Relaxed crystal structures

KTcO3 (Pm-3m), relaxed in PBEsol:
{"group": "Pm-3m", "cell": {"a": 3.863}, "sites": [["K", "1a", 0, 0, 0], ["Tc", "1b", 0.5, 0.5, 0.5], ["O", "3c", 0, 0.5, 0.5]]}

RbTcO3 (Pm-3m), relaxed in r2SCAN:
{"group": "Pm-3m", "cell": {"a": 3.935}, "sites": [["Rb", "1a", 0, 0, 0], ["Tc", "1b", 0.5, 0.5, 0.5], ["O", "3c", 0, 0.5, 0.5]]}

SrIrO3 (Pm-3m), relaxed in r2SCAN:
{"group": "Pm-3m", "cell": {"a": 3.96}, "sites": [["Sr", "1a", 0, 0, 0], ["Ir", "1b", 0.5, 0.5, 0.5], ["O", "3c", 0, 0.5, 0.5]]}
